Relaxed structures: In0.125Ga0.875As/Al0.8125Ga0.1875As0.75Sb0.25 on GaAs(001)

Each layer is strained to the substrate's lattice, and an alloy is one quasirandom cell.

A superlattice of the two layers (Al19As41Ga25In4Sb7), relaxed in r2SCAN:
96
Lattice="7.9917 0 0 0 7.9917 0 0 0 34.996" pbc="T T T"
Ga 0.03 4.007 0.636
Ga 3.971 3.93 0.733
In 0.028 7.979 0.707
Ga 3.966 0.055 0.813
As 6.02 4.069 2.056
As 1.978 3.978 2.165
As 5.927 7.911 2.197
As 2.06 0.02 2.301
In 6.013 2.032 3.644
Ga 2.011 5.966 3.627
Ga 5.984 5.957 3.611
Ga 1.99 2.028 3.667
As 7.99 5.982 5.038
As 3.916 2.011 5.138
As 4.001 5.968 5.051
As 0.091 2.003 5.166
Ga 0.017 4.021 6.513
Ga 3.987 4.008 6.496
Ga 0.017 7.962 6.504
Ga 3.986 7.97 6.487
As 2.018 4.012 7.907
As 5.981 3.999 7.886
As 2.006 7.974 7.927
As 5.993 7.987 7.906
Ga 2.017 2.015 9.312
Ga 5.981 2.014 9.31
Ga 2.017 5.977 9.316
Ga 5.978 5.977 9.313
As 0.003 2.094 10.687
As 0.012 5.903 10.668
As 3.985 5.986 10.742
As 3.999 2.003 10.763
Ga 0.022 4.014 12.187
Ga 3.988 4.012 12.184
In 0.024 7.983 12.177
Ga 3.983 7.974 12.155
As 2.012 4 13.646
As 5.996 4.09 13.572
As 5.894 7.9 13.615
As 2.108 0.001 13.693
Ga 2.048 1.998 15.08
In 5.963 2 15.093
Ga 2.023 5.999 15.086
Ga 5.969 5.999 15.094
As 0.111 1.952 16.529
As 0.005 6.038 16.487
As 3.988 6.008 16.549
As 3.903 1.99 16.641
Al 0.022 3.991 17.813
Al 0.031 0.007 17.992
Ga 3.968 4.024 17.953
Ga 3.961 7.973 18.052
As 6.02 0.031 19.405
As 1.965 0.01 19.502
Sb 1.949 3.997 19.527
Sb 6.032 3.972 19.472
Al 6.099 6.13 20.913
Al 5.995 1.865 21.015
Al 1.875 6.108 21.008
Al 1.99 1.895 21.064
As 4.015 1.925 22.461
As 7.965 1.945 22.467
Sb 4.02 6.019 22.454
As 7.947 6.051 22.49
Al 7.892 3.99 23.833
Al 4.108 3.875 23.915
Al 7.975 0.011 23.96
Ga 3.997 0.057 24.03
As 1.971 0.017 25.391
As 6.007 0.014 25.401
Sb 1.984 3.989 25.403
As 6.019 3.98 25.415
Al 6.002 1.972 26.832
Al 5.992 6.021 26.818
Al 1.982 1.884 26.923
Al 1.992 6.118 26.908
As 4.017 1.936 28.27
As 7.96 1.929 28.277
As 4.016 6.065 28.275
As 7.963 6.064 28.291
Ga 3.998 3.999 29.573
Al 7.983 3.98 29.564
Ga 4.026 0.008 29.811
Al 7.96 0.025 29.801
As 1.984 0.047 31.207
Sb 2.001 3.963 31.173
Sb 5.984 3.974 31.197
As 6.007 0.035 31.277
Al 1.915 6.087 32.639
Al 6.065 6.074 32.71
Al 2.026 1.919 32.791
Al 5.963 1.931 32.818
As 0.025 5.935 34.128
As 0.008 2.058 34.158
Sb 3.958 6.027 34.225
As 3.986 1.956 34.284
